Relaxed surfaces of Ni3Co2Ga2Ge2Zn2 (Immm)

Miller indices refer to the conventional cell with roughly a = 4.0 Å, b = 4.0 Å, c = 17.2 Å. A slab's termination, or an adsorbate's site, needn't be the most stable one. Unless it was free, the lattice is the bulk crystal's, which may come from another functional.

A (010) slab (20 Co, 20 Ga, 20 Ge, 30 Ni and 20 Zn atoms), relaxed in RPBE:
110
Lattice="8.2244 0 0 0 17.5357 0 0 0 22.2195" pbc="T T F"
Ge 2.078 6.854 6.666
Ge 6.19 6.854 6.666
Ge 2.078 10.682 6.666
Ge 6.19 10.682 6.666
Ga 2.074 1.439 6.778
Ga 6.187 1.439 6.778
Ga 2.074 16.097 6.778
Ga 6.187 16.097 6.778
Zn 2.078 4.214 6.936
Zn 6.19 4.214 6.936
Zn 2.078 13.322 6.936
Zn 6.19 13.322 6.936
Ni 0.019 0 7.049
Ni 4.131 0 7.049
Co 0.022 5.713 7.129
Co 4.134 5.713 7.129
Co 0.022 11.823 7.129
Co 4.134 11.823 7.129
Ni 0.019 2.782 7.209
Ni 4.132 2.782 7.209
Ni 0.019 14.754 7.209
Ni 4.132 14.754 7.209
Ni 2.068 8.768 8.148
Ni 6.18 8.768 8.148
Ga 0.014 7.448 8.892
Ga 4.126 7.448 8.892
Ga 0.014 10.088 8.892
Ga 4.126 10.088 8.892
Ge 0.015 1.408 9.075
Ge 4.127 1.408 9.075
Co 2.07 2.817 9.137
Co 6.182 2.817 9.137
Ni 2.07 6.037 9.102
Ni 6.182 6.037 9.102
Ni 2.07 11.499 9.102
Ni 6.182 11.499 9.102
Co 2.07 14.719 9.137
Co 6.182 14.719 9.137
Ge 0.015 16.128 9.075
Ge 4.127 16.128 9.075
Zn 0.013 4.442 9.196
Zn 4.126 4.442 9.196
Zn 0.013 13.094 9.196
Zn 4.126 13.094 9.196
Ni 0.013 0 11.11
Ni 4.125 0 11.11
Ga 2.069 1.366 11.11
Ga 6.181 1.366 11.11
Ni 0.013 2.822 11.11
Ni 4.125 2.822 11.11
Zn 2.069 4.445 11.11
Zn 6.181 4.445 11.11
Co 0.013 6.197 11.11
Co 4.125 6.197 11.11
Ge 2.069 7.491 11.11
Ge 6.181 7.491 11.11
Ge 2.069 10.045 11.11
Ge 6.181 10.045 11.11
Co 0.013 11.338 11.11
Co 4.125 11.338 11.11
Zn 2.069 13.091 11.11
Zn 6.181 13.091 11.11
Ni 0.013 14.714 11.11
Ni 4.125 14.714 11.11
Ga 2.069 16.17 11.11
Ga 6.181 16.17 11.11
Zn 0.012 4.442 13.023
Zn 4.124 4.442 13.023
Zn 0.012 13.094 13.023
Zn 4.124 13.094 13.023
Ge 0.01 1.408 13.145
Ge 4.123 1.408 13.145
Co 2.067 2.817 13.082
Co 6.179 2.817 13.082
Ni 2.067 6.037 13.117
Ni 6.18 6.037 13.117
Ni 2.067 11.499 13.117
Ni 6.18 11.499 13.117
Co 2.067 14.719 13.082
Co 6.179 14.719 13.082
Ge 0.01 16.128 13.145
Ge 4.123 16.128 13.145
Ga 0.011 7.448 13.328
Ga 4.124 7.448 13.328
Ga 0.011 10.088 13.328
Ga 4.124 10.088 13.328
Ni 2.069 8.768 14.072
Ni 6.181 8.768 14.072
Ni 0.006 2.782 15.01
Ni 4.118 2.782 15.01
Ni 0.006 14.754 15.01
Ni 4.118 14.754 15.01
Co 0.003 5.713 15.091
Co 4.115 5.713 15.091
Co 0.003 11.823 15.091
Co 4.115 11.823 15.091
Ni 0.007 0 15.17
Ni 4.119 0 15.17
Zn 2.06 4.214 15.283
Zn 6.172 4.214 15.283
Zn 2.06 13.322 15.283
Zn 6.172 13.322 15.283
Ga 2.063 1.439 15.442
Ga 6.175 1.439 15.442
Ga 2.063 16.097 15.442
Ga 6.175 16.097 15.442
Ge 2.06 6.854 15.553
Ge 6.172 6.854 15.553
Ge 2.06 10.682 15.553
Ge 6.172 10.682 15.553

A (010) slab with CO2H added as an adsorbate (1 C, 20 Co, 20 Ga, 20 Ge, 1 H, 30 Ni, 2 O and 20 Zn atoms, net moment 0.3 μB), relaxed in RPBE with the first 66 atoms held:
114
Lattice="8.2244 0 0 0 17.5357 0 0 0 22.2195" pbc="T T F"
Ge 2.078 6.854 5.416
Ge 6.19 6.854 5.416
Ge 2.078 10.682 5.416
Ge 6.19 10.682 5.416
Ga 2.074 1.439 5.528
Ga 6.187 1.439 5.528
Ga 2.074 16.097 5.528
Ga 6.187 16.097 5.528
Zn 2.078 4.214 5.686
Zn 6.19 4.214 5.686
Zn 2.078 13.322 5.686
Zn 6.19 13.322 5.686
Ni 0.019 0 5.799
Ni 4.131 0 5.799
Co 0.022 5.713 5.879
Co 4.134 5.713 5.879
Co 0.022 11.823 5.879
Co 4.134 11.823 5.879
Ni 0.019 2.782 5.959
Ni 4.132 2.782 5.959
Ni 0.019 14.754 5.959
Ni 4.132 14.754 5.959
Ni 2.068 8.768 6.898
Ni 6.18 8.768 6.898
Ga 0.014 7.448 7.642
Ga 4.126 7.448 7.642
Ga 0.014 10.088 7.642
Ga 4.126 10.088 7.642
Ge 0.015 1.408 7.825
Ge 4.127 1.408 7.825
Ge 0.015 16.128 7.825
Ge 4.127 16.128 7.825
Co 2.07 2.817 7.887
Co 6.182 2.817 7.887
Zn 0.013 4.442 7.946
Zn 4.126 4.442 7.946
Ni 2.07 6.037 7.852
Ni 6.182 6.037 7.852
Ni 2.07 11.499 7.852
Ni 6.182 11.499 7.852
Zn 0.013 13.094 7.946
Zn 4.126 13.094 7.946
Co 2.07 14.719 7.887
Co 6.182 14.719 7.887
Ni 0.013 0 9.86
Ni 4.125 0 9.86
Ga 2.069 1.366 9.86
Ga 6.181 1.366 9.86
Ni 0.013 2.822 9.86
Ni 4.125 2.822 9.86
Zn 2.069 4.445 9.86
Zn 6.181 4.445 9.86
Co 0.013 6.197 9.86
Co 4.125 6.197 9.86
Ge 2.069 7.491 9.86
Ge 6.181 7.491 9.86
Ge 2.069 10.045 9.86
Ge 6.181 10.045 9.86
Co 0.013 11.338 9.86
Co 4.125 11.338 9.86
Zn 2.069 13.091 9.86
Zn 6.181 13.091 9.86
Ni 0.013 14.714 9.86
Ni 4.125 14.714 9.86
Ga 2.069 16.17 9.86
Ga 6.181 16.17 9.86
Co 2.072 2.828 11.83
Co 6.176 2.825 11.83
Zn 0.012 4.449 11.782
Zn 4.125 4.444 11.758
Zn 0.012 13.083 11.79
Zn 4.125 13.095 11.821
Co 2.076 14.744 11.842
Co 6.173 14.744 11.841
Ge 0.012 1.429 11.889
Ge 4.123 1.413 11.892
Ni 2.072 6.026 11.868
Ni 6.177 6.028 11.867
Ni 2.092 11.475 11.867
Ni 6.156 11.475 11.866
Ge 4.125 16.092 11.948
Ge 0.012 16.169 11.87
Ga 0.012 7.421 12.044
Ga 0.012 10.031 11.979
Ga 4.124 7.437 12.101
Ga 4.125 10.082 12.148
Ni 2.06 8.728 12.787
Ni 6.19 8.728 12.788
Ni 0.011 14.851 13.743
Ni 0.008 2.794 13.761
Ni 4.121 2.815 13.751
Co 0.008 5.749 13.848
Co 4.119 5.672 13.839
Co 0.012 11.619 13.774
Ni 4.122 0.04 13.908
Ni 0.01 0.071 13.924
Zn 1.917 13.259 13.867
Zn 6.329 13.259 13.865
Ni 4.122 14.736 13.91
Zn 2.046 4.223 14.041
Zn 6.193 4.223 14.041
Co 4.123 11.936 14.022
Ga 2.052 16.163 14.127
Ga 6.194 16.162 14.127
Ga 2.074 1.483 14.208
Ga 6.17 1.483 14.208
Ge 2.098 6.85 14.308
Ge 6.141 6.849 14.308
Ge 2.116 10.615 14.281
Ge 6.132 10.615 14.281
C 4.125 12.72 15.73
O 4.125 13.985 15.878
O 4.128 11.979 16.87
H 4.128 12.612 17.623

A (010) slab with CO2H added as an adsorbate (1 C, 20 Co, 20 Ga, 20 Ge, 1 H, 30 Ni, 2 O and 20 Zn atoms, net moment 0.4 μB), relaxed in RPBE with the first 66 atoms held:
114
Lattice="8.2244 0 0 0 17.5357 0 0 0 22.2195" pbc="T T F"
Ge 2.078 6.854 5.416
Ge 6.19 6.854 5.416
Ge 2.078 10.682 5.416
Ge 6.19 10.682 5.416
Ga 2.074 1.439 5.528
Ga 6.187 1.439 5.528
Ga 2.074 16.097 5.528
Ga 6.187 16.097 5.528
Zn 2.078 4.214 5.686
Zn 6.19 4.214 5.686
Zn 2.078 13.322 5.686
Zn 6.19 13.322 5.686
Ni 0.019 0 5.799
Ni 4.131 0 5.799
Co 0.022 5.713 5.879
Co 4.134 5.713 5.879
Co 0.022 11.823 5.879
Co 4.134 11.823 5.879
Ni 0.019 2.782 5.959
Ni 4.132 2.782 5.959
Ni 0.019 14.754 5.959
Ni 4.132 14.754 5.959
Ni 2.068 8.768 6.898
Ni 6.18 8.768 6.898
Ga 0.014 7.448 7.642
Ga 4.126 7.448 7.642
Ga 0.014 10.088 7.642
Ga 4.126 10.088 7.642
Ge 0.015 1.408 7.825
Ge 4.127 1.408 7.825
Ge 0.015 16.128 7.825
Ge 4.127 16.128 7.825
Co 2.07 2.817 7.887
Co 6.182 2.817 7.887
Zn 0.013 4.442 7.946
Zn 4.126 4.442 7.946
Ni 2.07 6.037 7.852
Ni 6.182 6.037 7.852
Ni 2.07 11.499 7.852
Ni 6.182 11.499 7.852
Zn 0.013 13.094 7.946
Zn 4.126 13.094 7.946
Co 2.07 14.719 7.887
Co 6.182 14.719 7.887
Ni 0.013 0 9.86
Ni 4.125 0 9.86
Ga 2.069 1.366 9.86
Ga 6.181 1.366 9.86
Ni 0.013 2.822 9.86
Ni 4.125 2.822 9.86
Zn 2.069 4.445 9.86
Zn 6.181 4.445 9.86
Co 0.013 6.197 9.86
Co 4.125 6.197 9.86
Ge 2.069 7.491 9.86
Ge 6.181 7.491 9.86
Ge 2.069 10.045 9.86
Ge 6.181 10.045 9.86
Co 0.013 11.338 9.86
Co 4.125 11.338 9.86
Zn 2.069 13.091 9.86
Zn 6.181 13.091 9.86
Ni 0.013 14.714 9.86
Ni 4.125 14.714 9.86
Ga 2.069 16.17 9.86
Ga 6.181 16.17 9.86
Co 2.08 2.792 11.839
Co 6.168 2.792 11.838
Zn 0.012 4.437 11.766
Zn 0.012 13.092 11.769
Zn 4.124 13.091 11.764
Co 2.069 14.705 11.83
Co 6.178 14.705 11.829
Ge 0.012 1.368 11.873
Zn 4.124 4.449 11.877
Ni 2.089 6.046 11.863
Ni 6.16 6.047 11.86
Ni 2.069 11.521 11.865
Ni 6.178 11.521 11.865
Ge 0.011 16.104 11.892
Ge 4.123 16.114 11.883
Ge 4.123 1.449 11.953
Ga 0.012 7.491 12.038
Ga 0.012 10.12 12.055
Ga 4.124 10.106 12.057
Ga 4.124 7.438 12.167
Ni 6.176 8.849 12.725
Ni 2.074 8.85 12.727
Ni 0.006 2.722 13.733
Ni 4.119 14.722 13.749
Co 0.006 5.793 13.779
Co 0.005 11.826 13.841
Co 4.117 11.826 13.834
Ni 0.006 14.728 13.762
Zn 1.973 4.258 13.883
Zn 6.26 4.259 13.879
Ni 0.007 17.459 13.924
Ni 4.119 17.469 13.887
Ni 4.115 2.782 13.953
Zn 2.061 13.311 14.043
Zn 6.173 13.311 14.043
Ga 2.037 1.359 14.091
Ga 6.201 1.36 14.088
Co 4.116 5.711 14.069
Ge 2.003 6.987 14.226
Ge 6.232 6.986 14.226
Ga 2.068 16.045 14.212
Ga 6.171 16.045 14.212
Ge 2.064 10.688 14.301
Ge 6.171 10.687 14.3
O 4.126 3.041 15.962
O 4.118 5.327 16.028
C 4.125 4.168 16.55
H 4.128 4.14 17.657

A (010) slab with CO2H added as an adsorbate (1 C, 20 Co, 20 Ga, 20 Ge, 1 H, 30 Ni, 2 O and 20 Zn atoms, net moment 0.2 μB), relaxed in RPBE with the first 66 atoms held:
114
Lattice="8.2244 0 0 0 17.5357 0 0 0 22.2195" pbc="T T F"
Ge 2.078 6.854 5.416
Ge 6.19 6.854 5.416
Ge 2.078 10.682 5.416
Ge 6.19 10.682 5.416
Ga 2.074 1.439 5.528
Ga 6.187 1.439 5.528
Ga 2.074 16.097 5.528
Ga 6.187 16.097 5.528
Zn 2.078 4.214 5.686
Zn 6.19 4.214 5.686
Zn 2.078 13.322 5.686
Zn 6.19 13.322 5.686
Ni 0.019 0 5.799
Ni 4.131 0 5.799
Co 0.022 5.713 5.879
Co 4.134 5.713 5.879
Co 0.022 11.823 5.879
Co 4.134 11.823 5.879
Ni 0.019 2.782 5.959
Ni 4.132 2.782 5.959
Ni 0.019 14.754 5.959
Ni 4.132 14.754 5.959
Ni 2.068 8.768 6.898
Ni 6.18 8.768 6.898
Ga 0.014 7.448 7.642
Ga 4.126 7.448 7.642
Ga 0.014 10.088 7.642
Ga 4.126 10.088 7.642
Ge 0.015 1.408 7.825
Ge 4.127 1.408 7.825
Ge 0.015 16.128 7.825
Ge 4.127 16.128 7.825
Co 2.07 2.817 7.887
Co 6.182 2.817 7.887
Zn 0.013 4.442 7.946
Zn 4.126 4.442 7.946
Ni 2.07 6.037 7.852
Ni 6.182 6.037 7.852
Ni 2.07 11.499 7.852
Ni 6.182 11.499 7.852
Zn 0.013 13.094 7.946
Zn 4.126 13.094 7.946
Co 2.07 14.719 7.887
Co 6.182 14.719 7.887
Ni 0.013 0 9.86
Ni 4.125 0 9.86
Ga 2.069 1.366 9.86
Ga 6.181 1.366 9.86
Ni 0.013 2.822 9.86
Ni 4.125 2.822 9.86
Zn 2.069 4.445 9.86
Zn 6.181 4.445 9.86
Co 0.013 6.197 9.86
Co 4.125 6.197 9.86
Ge 2.069 7.491 9.86
Ge 6.181 7.491 9.86
Ge 2.069 10.045 9.86
Ge 6.181 10.045 9.86
Co 0.013 11.338 9.86
Co 4.125 11.338 9.86
Zn 2.069 13.091 9.86
Zn 6.181 13.091 9.86
Ni 0.013 14.714 9.86
Ni 4.125 14.714 9.86
Ga 2.069 16.17 9.86
Ga 6.181 16.17 9.86
Zn 4.128 4.422 11.742
Co 2.063 2.81 11.825
Co 6.183 2.807 11.826
Zn 0.011 13.097 11.775
Zn 4.125 13.097 11.767
Co 2.067 14.718 11.832
Co 6.179 14.719 11.83
Ge 0.012 1.393 11.885
Ge 4.123 1.401 11.897
Zn 0.016 4.459 11.86
Ni 2.06 6.022 11.854
Ni 6.211 6.027 11.869
Ni 2.069 11.515 11.871
Ni 6.182 11.509 11.864
Ge 0.011 16.126 11.895
Ge 4.122 16.127 11.897
Ga 0.02 7.447 12.119
Ga 4.129 7.467 12.055
Ga 0.031 10.098 12.052
Ga 4.112 10.104 12.089
Ni 6.199 8.838 12.75
Ni 2.062 8.789 12.852
Ni 8.222 2.726 13.756
Ni 4.115 2.779 13.762
Co 4.094 5.689 13.767
Co 0.004 11.812 13.834
Co 4.114 11.856 13.844
Ni 4.116 14.744 13.76
Ni 0.004 14.76 13.762
Ni 0.003 17.523 13.93
Ni 4.116 17.532 13.924
Zn 2.058 4.224 13.958
Zn 6.164 4.237 13.961
Co 0.016 5.806 14.017
Zn 2.047 13.323 14.041
Zn 6.183 13.326 14.037
Ga 2.065 1.432 14.196
Ga 6.164 1.433 14.199
Ge 6.018 6.954 14.207
Ga 2.063 16.087 14.196
Ga 6.17 16.088 14.197
Ge 2.181 6.933 14.321
Ge 2.075 10.69 14.321
Ge 6.157 10.697 14.304
O 8.212 5.784 16.002
O 1.812 7.104 16.389
C 0.798 6.419 16.747
H 0.603 6.364 17.834

A (010) slab with CO2H added as an adsorbate (1 C, 20 Co, 20 Ga, 20 Ge, 1 H, 30 Ni, 2 O and 20 Zn atoms), relaxed in RPBE with the first 66 atoms held:
114
Lattice="8.2244 0 0 0 17.5357 0 0 0 22.2195" pbc="T T F"
Ge 2.078 6.854 5.416
Ge 6.19 6.854 5.416
Ge 2.078 10.682 5.416
Ge 6.19 10.682 5.416
Ga 2.074 1.439 5.528
Ga 6.187 1.439 5.528
Ga 2.074 16.097 5.528
Ga 6.187 16.097 5.528
Zn 2.078 4.214 5.686
Zn 6.19 4.214 5.686
Zn 2.078 13.322 5.686
Zn 6.19 13.322 5.686
Ni 0.019 0 5.799
Ni 4.131 0 5.799
Co 0.022 5.713 5.879
Co 4.134 5.713 5.879
Co 0.022 11.823 5.879
Co 4.134 11.823 5.879
Ni 0.019 2.782 5.959
Ni 4.132 2.782 5.959
Ni 0.019 14.754 5.959
Ni 4.132 14.754 5.959
Ni 2.068 8.768 6.898
Ni 6.18 8.768 6.898
Ga 0.014 7.448 7.642
Ga 4.126 7.448 7.642
Ga 0.014 10.088 7.642
Ga 4.126 10.088 7.642
Ge 0.015 1.408 7.825
Ge 4.127 1.408 7.825
Ge 0.015 16.128 7.825
Ge 4.127 16.128 7.825
Co 2.07 2.817 7.887
Co 6.182 2.817 7.887
Zn 0.013 4.442 7.946
Zn 4.126 4.442 7.946
Ni 2.07 6.037 7.852
Ni 6.182 6.037 7.852
Ni 2.07 11.499 7.852
Ni 6.182 11.499 7.852
Zn 0.013 13.094 7.946
Zn 4.126 13.094 7.946
Co 2.07 14.719 7.887
Co 6.182 14.719 7.887
Ni 0.013 0 9.86
Ni 4.125 0 9.86
Ga 2.069 1.366 9.86
Ga 6.181 1.366 9.86
Ni 0.013 2.822 9.86
Ni 4.125 2.822 9.86
Zn 2.069 4.445 9.86
Zn 6.181 4.445 9.86
Co 0.013 6.197 9.86
Co 4.125 6.197 9.86
Ge 2.069 7.491 9.86
Ge 6.181 7.491 9.86
Ge 2.069 10.045 9.86
Ge 6.181 10.045 9.86
Co 0.013 11.338 9.86
Co 4.125 11.338 9.86
Zn 2.069 13.091 9.86
Zn 6.181 13.091 9.86
Ni 0.013 14.714 9.86
Ni 4.125 14.714 9.86
Ga 2.069 16.17 9.86
Ga 6.181 16.17 9.86
Zn 4.132 4.423 11.745
Co 6.183 2.798 11.814
Zn 0.011 13.096 11.774
Zn 4.122 13.096 11.766
Co 2.066 14.71 11.83
Co 6.178 14.71 11.83
Ge 0.016 1.384 11.871
Ge 4.122 1.39 11.884
Co 2.063 2.849 11.893
Zn 0.012 4.463 11.877
Ni 2.056 6.009 11.867
Ni 6.204 6.042 11.862
Ni 2.066 11.518 11.863
Ni 6.179 11.519 11.864
Ge 0.009 16.116 11.891
Ge 4.122 16.115 11.894
Ga 0.017 7.432 12.137
Ga 4.123 7.465 12.062
Ga 0.004 10.105 12.051
Ga 4.13 10.113 12.078
Ni 2.057 8.853 12.711
Ni 6.191 8.826 12.752
Ni 8.196 2.699 13.736
Ni 4.119 2.755 13.743
Co 4.083 5.68 13.77
Co -0.001 11.816 13.837
Co 4.112 11.855 13.845
Ni 4.113 14.736 13.763
Ni 0.001 14.751 13.762
Zn 6.137 4.22 13.938
Ni 4.116 17.507 13.913
Ni 8.222 17.503 13.919
Zn 2.045 13.323 14.044
Zn 6.178 13.323 14.044
Ga 2.062 1.388 14.141
Co 8.197 5.752 14.066
Ga 6.154 1.406 14.192
Ge 6.025 6.945 14.219
Ge 2.146 6.973 14.169
Ga 2.059 16.075 14.203
Ga 6.168 16.075 14.204
Zn 2.068 4.162 14.251
Ge 2.069 10.688 14.295
Ge 6.154 10.689 14.298
O 8.14 5.514 16.035
O 1.711 4.138 16.343
C 0.73 4.824 16.74
H 0.532 4.849 17.831
